Relaxed point defects in YInS2 (P63/mmc)

Each is one defect in a periodic cell, named by the atoms that it adds and removes. Nearby atoms may have rearranged, and its site needn't be the most stable one. Unless it was free, the lattice is the bulk crystal's, which may come from another functional.

One S vacancy (In18S35Y18), relaxed in r2SCAN+rVV10:
71
Lattice="-11.8397 0 0 5.9199 -10.2535 0 0 0 14.9617" pbc="T T T"
Y -5.92 -3.409 0.037
Y -7.886 -0.004 0.037
Y -3.954 -0.004 0.037
Y 0 -6.832 0.075
Y -1.97 -3.42 0.075
Y 1.97 -3.42 0.075
S -2.03 -7.979 1.54
S 2.03 -7.979 1.54
S -7.861 -4.604 1.54
S -3.978 -4.604 1.54
S -9.891 -1.088 1.54
S -1.949 -1.088 1.54
S 0 -4.557 1.559
S -5.92 -1.139 1.552
In -4.273 -8.926 3.191
In 4.273 -8.926 3.191
In -5.92 -6.074 3.191
In 0 -9.082 3.858
In -2.027 -5.727 3.914
In 2.027 -5.727 3.914
In -7.921 -2.294 3.858
In -3.919 -2.294 3.858
In 0 -2.217 3.914
S -1.954 -7.957 5.994
S 1.954 -7.957 5.994
S 0 -4.557 6.004
S -7.919 -4.55 5.994
S -3.921 -4.55 5.994
S -9.873 -1.165 5.994
S -1.967 -1.165 5.994
S -5.92 -1.139 5.953
S -5.92 -7.975 6.074
Y -5.92 -10.236 7.479
Y -1.98 -10.249 7.469
Y 1.98 -10.249 7.469
Y -7.878 -6.844 7.479
Y -3.962 -6.844 7.479
Y 0 -6.836 7.517
Y -5.92 -3.426 7.469
Y -1.973 -3.418 7.517
Y 1.973 -3.418 7.517
S -3.914 -9.133 9.027
S 0 -9.115 9.014
S 3.914 -9.133 9.027
S -5.92 -5.659 9.027
S -7.893 -2.278 9.014
S -3.947 -2.278 9.014
S -1.989 -5.705 9.056
S 1.989 -5.705 9.056
S 0 -2.261 9.056
In -1.961 -8.003 11.065
In 1.961 -8.003 11.065
In -7.875 -4.532 11.065
In -3.965 -4.532 11.065
In -9.836 -1.136 11.065
In -2.004 -1.136 11.065
In -5.92 -7.975 11.447
In 0 -4.557 11.351
In -5.92 -1.139 11.542
S -3.979 -9.096 13.489
S 0 -9.116 13.498
S 3.979 -9.096 13.489
S -5.92 -5.734 13.489
S -1.935 -5.674 13.484
S 1.935 -5.674 13.484
S -7.892 -2.278 13.498
S -3.948 -2.278 13.498
S 0 -2.323 13.484
Y -3.87 -6.791 14.879
Y 3.87 -6.791 14.879
Y 0 -0.088 14.879
